Relaxed structures: amorphous SiO2/HfO2 with an oxide layer of 75% Pm and 25% Nb

Each slab has the added oxide between SiO2 below and HfO2 above. Learned potentials melted, quenched and relaxed it. DFT then relaxed only its middle, for up to 12 steps.

A slab (Hf24Nb2O110Pm6Si24), relaxed in r2SCAN:
166
Lattice="10.5 0 0 0 10.5 0 0 0 29" pbc="T T F"
O 1.223 1.496 5.149
O 0.797 4.043 5.142
O 8.543 4.627 5.118
O 10.306 6.548 5.14
O 3.434 2.932 5.434
O 5.775 4.204 5.379
O 0.224 9.252 5.478
Si 10.056 5 5.622
Si 1.808 2.898 5.758
Si 1.114 0.074 5.931
Si 7.151 4.893 5.942
O 6.842 6.506 5.974
O 2.092 7.518 5.97
Si 0.482 7.724 6.022
O 2.669 10.062 5.984
Si 4.738 3.371 6.336
O 4.549 8.046 6.28
Si 3.081 8.616 6.618
Si 5.918 7.465 6.911
O 5.706 2.26 7.106
O 0.391 0.531 7.299
O 10.038 4.964 7.254
O 1.788 3.089 7.396
O 7.397 4.171 7.389
O 6.677 8.809 7.393
O 8.363 1.619 7.484
O 4.088 4.281 7.532
O 0.072 7.45 7.598
Si 7.131 2.637 7.873
Si 9.507 0.617 8.106
O 5.611 6.534 8.204
O 2.691 8.867 8.183
O 8.942 9.605 8.211
Si 2.647 4.184 8.268
O 1.87 5.605 8.258
Si 0.286 5.98 8.278
Si 7.537 9.067 8.739
O 7.719 7.641 9.445
O 9.905 1.279 9.525
O 6.867 2.527 9.458
Si 6.559 6.498 9.545
O 10.14 5.85 9.702
O 6.664 10.012 9.727
O 2.776 3.769 9.847
O 7.444 5.163 9.769
Si 2.763 9.102 9.784
O 3.972 10.217 9.899
O 1.354 9.5 10.402
Si 8.923 5.132 10.457
O 9.396 3.621 10.746
O 3.308 7.836 10.71
Si 5.366 10.257 10.68
O 5.673 6.843 10.835
Si 9.636 2.023 10.929
Si 6.847 2.154 11.021
O 5.617 1.18 11.38
O 8.209 1.411 11.465
Si 2.981 3.919 11.467
O 4.414 4.705 11.708
O 8.778 6.146 11.679
Si 4.575 7.651 11.703
O 5.275 9.166 11.907
O 0.218 1.601 12.011
O 6.734 3.443 11.97
O 3.296 2.434 12.093
O 1.832 4.598 12.343
Pm 0.611 10.004 12.374
Si 5.662 4.395 12.695
O 2.683 0.024 12.981
Si 7.984 6.428 13.022
O 6.476 5.782 13.062
O 4.27 7.312 13.264
Si 2.996 1.567 13.397
O 8.078 8.006 13.356
O 8.849 5.461 14.033
O 5.207 3.849 14.13
O 1.844 2.219 14.367
Pm 4.446 9.373 14.406
O 4.215 1.266 14.532
Pm 1.151 4.54 14.454
O 1.516 6.89 14.74
O 10.094 9.412 14.736
Pm 4.855 5.961 15.335
Hf 8.169 8.72 15.27
O 6.599 10.048 15.344
O 7.011 7.015 15.439
O 2.285 9.527 15.496
Pm 5.997 2.155 15.748
Nb 0.873 8.264 15.7
O 2.995 4.553 15.854
Nb 8.351 5.664 15.879
O 9.527 7.232 15.981
O 9.725 4.319 16.062
O 6.699 4.547 16.162
Pm 2.446 1.178 16.323
O 4.828 8.363 16.456
O 4.482 0.581 17.456
O 7.214 0.962 17.453
O 7.903 8.697 17.499
Hf 6.044 9.621 17.519
O 1.216 2.953 17.566
O 4.82 3.132 17.562
O 1.028 8.085 17.593
O 1.142 5.416 17.692
O 0.975 0.369 17.798
Hf 2.925 4.338 17.842
O 4.586 5.741 17.764
O 8.169 5.859 17.935
O 8.075 3.307 17.985
Hf 9.967 4.116 18.095
Hf 6.394 4.426 18.263
O 6.003 8.222 19.113
Hf 7.959 1.638 19.195
Hf 4.693 1.661 19.222
Hf 7.991 7.427 19.172
Hf 0.973 9.43 19.156
Hf 1.154 1.78 19.321
O 2.972 2.771 19.309
Hf 1.038 6.595 19.252
Hf 4.401 7.037 19.351
O 9.863 2.64 19.463
O 2.631 8.026 19.491
O 9.925 7.973 19.521
O 6.286 2.874 19.628
O 6.252 0.283 19.696
O 9.997 5.33 19.748
O 2.829 5.473 19.697
O 2.558 0.213 19.797
O 9.93 0.164 19.793
O 6.272 5.75 19.771
O 1.033 1.456 21.392
O 4.54 1.452 21.387
O 8.045 1.453 21.387
O 1.043 6.708 21.401
O 4.549 6.707 21.393
O 8.044 6.706 21.396
O 1.041 4.182 21.59
O 4.544 4.179 21.578
O 8.043 4.178 21.587
O 1.039 9.428 21.593
O 4.54 9.427 21.586
O 8.043 9.425 21.589
Hf 2.789 0.045 21.876
Hf 6.292 0.041 21.87
Hf 9.789 0.045 21.877
Hf 2.794 5.298 21.877
Hf 6.294 5.296 21.875
Hf 9.791 5.297 21.883
Hf 1.04 2.709 22.977
Hf 4.542 2.71 22.969
Hf 8.04 2.705 22.974
Hf 1.041 7.961 22.987
Hf 4.542 7.958 22.98
Hf 8.041 7.958 22.983
O 2.789 1.417 23.344
O 6.292 1.413 23.339
O 9.787 1.414 23.35
O 2.795 3.858 23.399
O 6.288 3.855 23.4
O 9.789 3.857 23.407
O 2.8 6.666 23.352
O 6.293 6.663 23.353
O 9.79 6.665 23.358
O 2.791 9.109 23.407
O 6.291 9.107 23.403
O 9.789 9.109 23.411

A slab (Hf24Nb2O110Pm6Si24), relaxed in r2SCAN:
166
Lattice="10.5 0 0 0 10.5 0 0 0 30" pbc="T T F"
O 5.078 5.465 5.507
O 4.267 8.167 5.454
O 4.216 2.88 5.582
O 3.462 0.288 5.697
O 9.48 2.924 5.894
O 6.843 3.628 5.946
O 1.594 2.156 5.976
Si 5.203 6.975 6.133
O 1.657 8.867 6.093
Si 5.261 3.991 6.207
O 6.788 7.422 6.235
Si 3.259 9.254 6.204
O 10.28 0.239 6.329
Si 3.172 1.799 6.253
O 8.656 5.58 6.417
Si 0.085 1.847 6.525
Si 8.335 3.964 6.521
O 9.494 8.159 6.465
Si 0.212 9.227 6.816
Si 8.275 7.118 6.897
O 4.516 6.729 7.573
O 4.916 3.97 7.82
O 3.715 9.208 7.775
O 3.427 1.845 7.864
O 0.013 2.103 8.127
O 8.313 3.641 8.101
O 0.502 9.185 8.435
O 8.092 7.309 8.517
Si 3.869 7.798 8.572
Si 4.4 2.756 8.793
Si 9.313 2.744 8.995
O 2.362 7.375 9
O 5.733 1.923 9.188
Si 1.001 8.096 9.544
O 8.425 1.527 9.608
O 10.34 6.96 9.778
O 4.833 8.298 9.825
Si 8.715 6.857 9.974
O 3.616 3.361 10.085
O 10.119 3.652 10.09
Si 6.905 1.537 10.183
O 6.515 0.005 10.587
O 8.209 5.399 10.625
O 8.262 8.076 10.93
O 1.423 8.874 10.907
Si 5.306 9.428 10.909
O 6.86 2.892 11.089
O 4.054 10.324 11.404
O 1.459 2.688 11.513
Si 3.01 3.221 11.582
Si 7.787 4.105 11.62
Si 0.04 3.471 11.662
O 9.045 3.217 12.247
O 1.381 6.688 12.154
O 5.943 8.607 12.179
O 3.933 2.211 12.423
Si 1.734 8.253 12.388
Si 7.603 8.437 12.36
O 3.013 4.609 12.472
Si 3.725 0.634 12.772
O 6.916 4.695 12.806
O 0.436 4.49 12.919
Si 1.748 5.459 13.091
O 3.158 8.318 13.113
O 8.133 9.691 13.145
O 2.174 0.53 13.234
O 7.715 7.101 13.239
O 0.602 8.905 13.403
Si 6.976 5.834 13.924
O 4.587 0.272 14.073
Si 1.129 10.235 14.204
O 5.486 6.22 14.401
O 0.025 0.785 14.648
Pm 4.917 8.502 14.566
O 1.858 5.77 14.669
O 8.081 5.554 15.127
O 6.348 3.673 15.158
Pm 8.635 10.213 15.229
Pm 4.128 4.483 15.471
O 1.964 9.626 15.483
O 2.284 3.062 15.557
Pm 0.268 4.002 15.66
O 7.256 8.239 15.8
O 6.91 0.934 15.912
Pm 3.303 1.028 15.984
Nb 7.005 2.644 16.463
Pm 1.521 7.576 16.463
Nb 7.885 6.756 16.624
O 4.461 9.463 16.623
O 9.046 2.75 16.652
O 10.024 6.087 16.75
O 3.602 6.176 16.794
O 9.938 9.083 16.762
O 4.837 2.488 16.861
O 6.357 6.003 17.32
O 0.835 4.165 18.233
O 0.616 0.74 18.41
O 3.28 0.839 18.44
O 6.685 3.105 18.364
O 8.62 0.747 18.54
O 8.481 7.4 18.471
O 3.101 7.886 18.48
Hf 4.55 6.243 18.599
O 0.567 7.713 18.636
Hf 4.416 9.525 18.562
Hf 9.903 2.464 18.707
Hf 9.912 9.57 18.665
O 3.84 4.239 18.765
O 8.833 4.277 18.766
Hf 10.066 5.855 18.849
Hf 4.776 2.362 18.942
O 5.782 0.435 19.058
O 5.676 8.059 19.131
Hf 2.166 4.191 19.991
O 6.167 5.731 19.974
Hf 1.949 0.757 20.056
Hf 7.382 0.853 20.123
Hf 7.328 4.121 20.102
Hf 7.315 7.477 20.122
O 0.887 2.541 20.196
Hf 1.966 7.775 20.151
O 0.978 5.853 20.292
O 0.786 9.545 20.301
O 8.331 9.4 20.389
O 3.377 2.407 20.541
O 8.732 2.418 20.51
O 3.45 6.134 20.458
O 3.375 9.524 20.504
O 6.102 2.508 20.589
O 8.707 5.988 20.596
O 2.265 0.717 22.202
O 7.514 0.714 22.203
O 2.264 4.215 22.204
O 7.512 4.216 22.204
O 2.264 7.716 22.202
O 7.515 7.712 22.202
O 4.792 0.716 22.403
O 10.044 0.713 22.402
O 4.792 4.218 22.402
O 10.042 4.21 22.403
O 4.793 7.716 22.401
O 10.043 7.713 22.4
Hf 3.682 2.467 22.687
Hf 8.931 2.461 22.688
Hf 3.681 5.968 22.688
Hf 8.932 5.962 22.687
Hf 3.682 9.465 22.687
Hf 8.933 9.464 22.687
Hf 1.02 0.711 23.79
Hf 6.267 0.714 23.79
Hf 1.018 4.21 23.79
Hf 6.267 4.216 23.791
Hf 1.017 7.712 23.789
Hf 6.27 7.714 23.789
O 2.316 2.463 24.16
O 5.122 2.468 24.215
O 7.562 2.463 24.159
O 10.374 2.461 24.215
O 2.316 5.966 24.161
O 5.125 5.968 24.214
O 7.566 5.967 24.162
O 10.375 5.962 24.212
O 2.316 9.463 24.16
O 5.124 9.464 24.214
O 7.564 9.467 24.159
O 10.374 9.462 24.214

A slab (Hf24Nb2O110Pm6Si24), relaxed in r2SCAN:
166
Lattice="10.5 0 0 0 10.5 0 0 0 29" pbc="T T F"
O 6.141 0.869 5.043
O 5.346 5.989 5.221
O 4.824 8.987 5.164
O 8.602 1.873 5.33
O 6.362 3.542 5.269
O 3.577 0.885 5.663
Si 7.016 2.098 5.67
Si 4.957 0.007 5.771
O 0.947 1.643 5.804
O 10.083 3.88 5.793
Si 5.143 7.518 5.831
O 1.465 5.712 5.897
O 9.335 6.486 5.854
Si 9.977 2.309 6.138
Si 5.979 4.816 6.199
Si 10.425 5.354 6.349
O 6.708 7.78 6.311
Si 2.174 0.802 6.484
O 1.809 9.721 6.455
Si 7.979 6.825 6.729
O 3.753 7.246 6.694
O 7.331 5.355 6.918
Si 2.366 6.455 7.048
O 6.782 2.084 7.282
O 5.356 10.391 7.368
O 5.014 4.557 7.48
O 1.222 7.476 7.593
O 9.706 1.882 7.685
Si 1.21 9.049 7.803
O 10.347 5.186 7.964
O 8.545 7.534 8.049
Si 6.513 0.741 8.139
O 2.41 1.189 8.08
O 10.334 9.829 8.078
O 2.702 5.34 8.175
O 7.905 10.429 8.158
Si 9.359 0.531 8.519
Si 4.13 4.897 8.796
O 2.155 9.232 9.13
O 3.915 3.254 9.278
Si 2.853 2.037 9.389
Si 9.638 5.014 9.437
Si 8.398 7.691 9.641
O 6.102 0.681 9.687
O 8.857 3.6 9.724
O 1.469 2.716 9.817
O 4.576 5.762 10.046
O 8.537 6.097 9.989
O 9.27 1.02 10.094
O 7.066 8.539 10.065
O 4.592 9.069 10.191
O 0.415 5.025 10.427
O 9.648 8.394 10.432
Si 3.073 9.665 10.378
O 3.199 0.813 10.457
Si 6.034 9.739 10.479
Si 9.069 2.463 10.859
Si 1.111 3.704 11.032
O 10.415 2.793 11.744
O 2.635 8.917 11.748
O 2.387 4.173 11.879
O 7.911 2.401 12.021
Pm 3.925 6.503 12.045
Si 9.808 8.187 12.047
O 6.227 10.266 11.988
O 0.108 6.803 12.316
O 8.277 8.024 12.587
O 7.424 5.48 12.757
O 10.368 9.488 12.842
O 5.274 2.163 13.055
Nb 6.58 3.764 13.091
O 5.664 7.528 13.085
O 4.917 4.679 13.245
Si 5.586 0.589 13.252
Si 7.205 7.019 13.298
Si 0.511 5.878 13.606
Pm 8.886 0.572 13.704
O 2.085 6.414 13.792
Pm 2.91 3.435 13.917
O 0.575 4.289 13.944
Pm 2.211 9.562 13.898
O 4.373 10.287 13.903
O 6.768 0.36 14.368
O 1.849 1.336 14.463
O 7.365 3.505 14.656
O 9.829 6.254 14.67
O 7.453 7.334 14.895
O 3.684 8.168 15.37
Pm 5.824 8.939 15.427
O 9.731 1.552 15.529
O 0.86 8.27 15.485
O 2.901 4.805 15.773
Hf 2.326 6.872 15.84
O 8.637 9.668 15.798
Pm 9.384 4.115 15.895
Hf 9.308 7.736 15.95
Hf 1.181 1.33 16.338
O 2.777 0.443 17
O 0.704 5.75 16.996
O 0.871 3.13 17.147
O 8.537 6.126 17.077
Hf 8.591 0.615 17.239
O 8.141 2.599 17.286
O 6.709 8.114 17.599
Hf 2.567 4.439 17.707
O 3.165 6.595 17.757
O 10.193 7.993 17.85
O 6.681 0.522 17.93
O 3.556 2.827 17.905
O 0.005 0.599 17.976
O 6.324 4.482 18.514
Hf 7.084 6.269 18.534
Nb 10.396 6.044 18.686
Hf 3.367 0.983 18.832
O 9.311 4.478 18.799
O 4.565 9.682 18.84
Hf 6.841 2.63 18.937
Hf 10.467 2.83 19.135
O 8.583 9.779 19.067
Hf 3.36 8.072 19.155
Hf 6.58 9.351 19.155
O 2.052 9.69 19.202
O 1.232 4.638 19.269
Hf 0.083 9.269 19.281
O 8.652 6.86 19.641
O 1.333 7.25 19.628
O 5.302 7.241 19.6
O 5.175 1.713 19.659
O 1.649 1.816 19.664
O 8.659 1.952 19.673
O 3.369 3.147 21.256
O 6.877 3.144 21.255
O 10.375 3.144 21.258
O 3.369 8.396 21.253
O 6.877 8.394 21.25
O 10.374 8.393 21.253
O 3.377 0.621 21.447
O 6.878 0.619 21.449
O 10.378 0.617 21.448
O 3.377 5.87 21.448
O 6.879 5.868 21.442
O 10.38 5.866 21.449
Hf 1.627 1.738 21.74
Hf 5.128 1.736 21.739
Hf 8.629 1.735 21.74
Hf 1.627 6.987 21.739
Hf 5.129 6.986 21.734
Hf 8.63 6.985 21.736
Hf 3.377 4.403 22.839
Hf 6.879 4.402 22.835
Hf 10.378 4.4 22.842
Hf 6.878 9.648 22.836
Hf 10.377 9.649 22.838
Hf 3.377 9.652 22.837
O 1.626 3.111 23.212
O 5.127 3.111 23.207
O 8.628 3.108 23.211
O 1.625 8.36 23.208
O 5.128 8.36 23.202
O 8.627 8.357 23.205
O 1.629 0.302 23.267
O 5.127 0.3 23.265
O 8.628 0.298 23.267
O 1.63 5.553 23.269
O 5.13 5.551 23.263
O 8.627 5.551 23.265

A slab (Hf24Nb2O110Pm6Si24), relaxed in r2SCAN:
166
Lattice="10.5 0 0 0 10.5 0 0 0 30" pbc="T T F"
O 1.266 4.502 5.463
O 9.204 5.132 5.64
O 0.423 7.21 5.572
O 2.024 1.841 5.789
O 6.231 4.824 5.828
O 7.524 7.031 5.897
O 1.295 9.807 5.857
Si 0.225 5.643 6.028
O 9.134 9.117 6.012
O 6.347 9.361 5.978
O 3.734 3.728 6.172
Si 7.704 5.474 6.235
Si 2.143 3.384 6.293
Si 0.193 8.676 6.297
O 3.873 10.435 6.38
Si 2.305 0.413 6.522
Si 7.675 8.526 6.459
Si 4.957 4.532 6.857
Si 5.14 9.681 7.054
O 4.251 5.845 7.495
O 0.579 5.734 7.622
O 1.551 3.405 7.834
O 7.866 5.01 7.783
O 4.654 8.32 7.793
O 0.396 8.59 7.888
O 2.048 0.667 8.106
O 5.615 3.677 8.074
O 7.579 8.41 8.084
O 5.914 10.472 8.255
O 7.849 2.363 8.523
Si 7.139 3.821 8.603
Si 4.088 7.032 8.583
Si 1.022 4.642 8.746
O 2.556 7.418 8.933
Si 7.001 9.549 9.078
Si 1.189 8.236 9.237
O 8.255 10.492 9.459
Si 2.131 0.462 9.713
O 10.235 4.662 9.732
O 2.259 4.887 9.827
Si 8.001 1.538 9.94
O 4.904 6.744 9.943
O 7.194 4.26 10.139
O 1.438 9.548 10.069
O 0.212 7.306 10.183
O 6.363 8.969 10.42
O 3.558 0.357 10.509
O 1.289 1.583 10.479
O 9.34 2.194 10.541
Si 10.159 5.901 10.785
O 6.885 1.541 11.081
Si 10.483 1.577 11.448
Si 2.357 5.051 11.447
O 8.69 6.004 11.413
Si 7.481 4.872 11.593
Si 4.927 6.598 11.566
O 10.009 0.064 11.911
O 0.846 5.558 11.922
O 3.336 6.299 11.899
O 6.045 5.539 11.957
Si 6.19 9.237 11.979
Si 3.607 0.024 12.12
O 2.979 3.766 12.151
O 5.361 7.913 12.443
O 5.215 10.436 12.512
O 2.761 9.296 12.615
O 0.302 2.411 12.759
O 7.888 3.878 12.759
O 7.564 9.459 12.766
O 3.092 1.3 13.014
Si 9.147 9.825 13.108
Pm 6.981 1.97 13.317
Si 3.442 2.883 13.438
Pm 1.461 7.666 13.373
O 9.9 8.466 13.416
O 4.961 3.1 13.923
O 8.989 0.503 14.228
Pm 0.84 1.302 14.517
O 1.92 5.668 14.533
O 5.181 5.951 14.61
O 2.447 3.013 14.71
O 1.347 9.272 15.173
O 7.075 3.158 15.458
Pm 5.681 7.718 15.634
Hf 5.521 4.429 15.714
O 0.315 3.124 15.831
Nb 1.777 4.553 15.928
Pm 8.888 4.23 16.204
O 3.528 7.378 16.345
O 3.851 10.08 16.254
O 7.1 5.961 16.416
O 3.637 4.433 16.499
O 0.22 5.714 16.516
Nb 2.459 8.951 16.579
O 5.562 7.633 18.006
O 1.728 10.206 18.017
Pm 3.834 1.188 18.124
O 1.776 2.377 18.137
O 5.761 2.467 18.08
O 8.99 2.451 18.103
O 1.819 7.685 18.106
O 1.972 5.135 18.225
O 5.444 5.106 18.189
O 8.952 7.586 18.182
O 5.818 10.318 18.19
O 8.893 5.074 18.324
O 9.008 10.431 18.28
Hf 3.736 6.329 18.373
Hf 0.144 6.395 18.476
Hf 7.224 6.407 18.499
Hf 0.168 1.24 18.641
Hf 7.294 1.175 18.637
Hf 2.001 3.729 19.731
Hf 5.49 3.74 19.723
O 3.725 7.854 19.737
Hf 5.484 9.038 19.691
Hf 8.963 8.982 19.728
Hf 8.958 3.746 19.829
Hf 1.949 9.01 19.786
O 3.759 2.704 19.871
O 0.213 7.901 20
O 7.19 7.898 19.959
O 0.181 2.611 20.092
O 7.265 2.596 20.1
O 3.714 5.201 20.148
O 3.705 10.348 20.108
O 0.209 5.154 20.155
O 7.192 5.153 20.185
O 0.302 10.441 20.203
O 7.268 10.42 20.252
O 1.981 4.016 21.863
O 5.485 4.008 21.866
O 8.981 4.011 21.863
O 1.976 9.262 21.863
O 5.483 9.258 21.868
O 8.973 9.261 21.866
O 1.98 6.538 22.049
O 1.982 1.286 22.064
O 5.482 1.283 22.071
O 8.98 1.287 22.067
O 5.479 6.532 22.056
O 8.977 6.536 22.053
Hf 0.228 5.421 22.341
Hf 3.727 5.419 22.347
Hf 7.229 5.417 22.347
Hf 0.229 0.172 22.352
Hf 3.729 0.172 22.359
Hf 7.23 0.169 22.36
Hf 1.982 2.758 23.449
Hf 1.978 8.002 23.442
Hf 5.48 8 23.447
Hf 8.978 8.001 23.445
Hf 5.483 2.754 23.453
Hf 8.983 2.757 23.451
O 0.231 4.047 23.814
O 3.729 4.045 23.819
O 7.234 4.045 23.821
O 0.224 9.291 23.817
O 3.724 9.29 23.821
O 7.227 9.289 23.826
O 0.233 1.606 23.88
O 3.731 1.606 23.885
O 7.233 1.604 23.888
O 7.228 6.848 23.873
O 0.229 6.851 23.869
O 3.726 6.85 23.873

A slab (Hf24Nb2O110Pm6Si24), relaxed in r2SCAN:
166
Lattice="10.5 0 0 0 10.5 0 0 0 30" pbc="T T F"
O 4.432 2.27 5.453
O 1.666 3.479 5.569
O 6.175 0.134 5.738
O 9.395 3.806 5.797
O 7.003 2.709 5.87
O 8.606 9.774 6.121
Si 5.783 1.675 6.18
Si 3.135 2.977 6.186
O 7.207 5.324 6.412
O 6.801 7.912 6.394
O 0.163 8.031 6.444
Si 0.353 3.848 6.521
Si 7.929 3.869 6.523
Si 7.053 9.508 6.564
O 0.58 0.2 6.678
O 3.737 4.37 6.751
O 2.503 6.864 6.897
Si 10.016 9.482 6.861
O 0.433 5.36 7.138
O 2.725 1.775 7.191
Si 6.63 6.561 7.299
Si 0.928 6.899 7.35
Si 3.577 5.791 7.496
O 5.041 6.431 7.588
Si 1.262 1.297 7.681
O 0.365 2.667 7.668
O 5.627 1.62 7.814
O 8.175 3.65 8.11
O 6.676 9.743 8.137
O 9.646 9.429 8.429
O 7.392 6.573 8.744
Si 6.426 0.661 8.872
O 2.892 5.455 8.928
O 0.65 7.372 8.906
O 1.536 0.612 9.109
O 7.923 1.244 9.134
Si 8.085 2.834 9.554
Si 10.176 8.494 9.63
Si 7.987 6.536 10.201
O 5.681 0.572 10.293
O 6.649 3.006 10.407
O 8.638 5.127 10.421
O 8.98 7.78 10.429
Si 3.018 5.462 10.533
Si 1.541 0.046 10.594
O 9.347 2.943 10.593
O 0.329 9.479 10.742
O 2.816 9.629 10.971
O 2.185 4.157 11.072
O 2.369 6.836 11.141
O 4.511 5.467 11.246
Si 6.01 1.794 11.346
O 6.875 6.755 11.403
O 1.527 1.388 11.501
Si 9.368 4.247 11.72
O 4.594 8.04 11.782
Si 2.981 8.27 11.835
O 4.517 2.143 11.971
Si 1.566 2.93 11.958
Si 5.371 6.658 11.985
O 10.154 5.675 12.254
O 6.902 1.432 12.61
O 0.174 3.336 12.636
O 8.128 4.179 12.791
O 2.508 2.895 13.321
O 2.306 8.18 13.264
Si 3.975 2.106 13.491
Pm 1.555 6.079 13.524
Pm 8.402 6.559 13.501
O 5.654 6.484 13.596
O 8.471 8.876 13.577
O 3.53 0.808 14.335
Pm 7.415 2.682 14.347
O 4.923 3 14.477
O 9.387 1.24 14.627
O 10.334 6.392 14.928
Nb 8.479 10.084 14.929
Pm 1.039 2.087 15.036
O 2.864 5.077 15.054
Si 5.624 7.106 15.164
O 8.335 4.739 15.302
O 6.815 0.394 15.442
O 4.812 8.425 15.457
O 7.212 7.157 15.561
O 0.158 3.841 15.899
Si 9.845 5.205 15.9
Pm 4.731 0.039 16.137
Hf 4.097 4.062 16.086
O 5.263 5.827 16.136
O 9.427 9.368 16.278
O 2.703 2.59 16.617
O 6.202 3.493 16.702
Hf 7.205 5.364 16.856
O 9.303 5.88 17.262
Pm 9.633 8.089 18.132
O 4.587 1.416 18.301
O 4.131 4.08 18.284
O 1.136 9.374 18.328
O 7.188 6.683 18.448
O 4.378 9.319 18.39
O 7.339 9.251 18.422
O 0.653 1.556 18.474
O 7.877 4.115 18.47
O 1.102 6.777 18.499
O 7.813 1.592 18.561
O 0.703 4.029 18.555
Hf 6.086 2.825 18.705
Hf 2.368 2.878 18.668
O 4.335 6.877 18.651
Hf 2.585 8.091 18.947
Hf 9.536 2.845 18.972
Nb 5.923 8.154 19.06
Hf 0.795 0.121 19.922
O 9.522 9.618 19.937
Hf 7.784 0.152 20
Hf 4.291 0.28 20.01
Hf 4.222 5.377 20.025
Hf 0.756 5.491 20.007
O 5.986 4.319 20.118
Hf 7.838 5.489 20.088
O 2.517 4.306 20.218
O 2.605 1.586 20.301
O 9.5 4.261 20.394
O 9.46 6.783 20.366
O 2.611 9.547 20.354
O 6.004 1.565 20.467
O 9.518 1.559 20.52
O 5.949 9.489 20.452
O 2.543 6.821 20.552
O 6.048 6.876 20.564
O 0.774 0.422 22.151
O 4.276 0.426 22.151
O 7.782 0.422 22.152
O 0.773 5.672 22.152
O 4.272 5.675 22.151
O 7.782 5.674 22.152
O 0.774 2.951 22.348
O 4.271 2.953 22.345
O 7.771 2.951 22.349
O 4.27 8.202 22.348
O 0.77 8.2 22.351
O 7.768 8.2 22.35
Hf 2.522 1.839 22.635
Hf 6.02 1.841 22.636
Hf 9.522 1.837 22.635
Hf 2.519 7.09 22.637
Hf 6.019 7.089 22.638
Hf 9.52 7.088 22.638
Hf 0.773 4.424 23.737
Hf 4.271 4.425 23.735
Hf 7.774 4.424 23.736
Hf 0.771 9.675 23.737
Hf 4.271 9.675 23.736
Hf 7.771 9.674 23.737
O 2.521 0.47 24.108
O 6.023 0.469 24.106
O 9.523 0.468 24.11
O 2.521 5.72 24.11
O 6.022 5.718 24.107
O 9.524 5.719 24.112
O 2.523 3.279 24.161
O 6.019 3.279 24.161
O 9.523 3.278 24.159
O 2.522 8.53 24.162
O 6.017 8.528 24.164
O 9.519 8.528 24.162
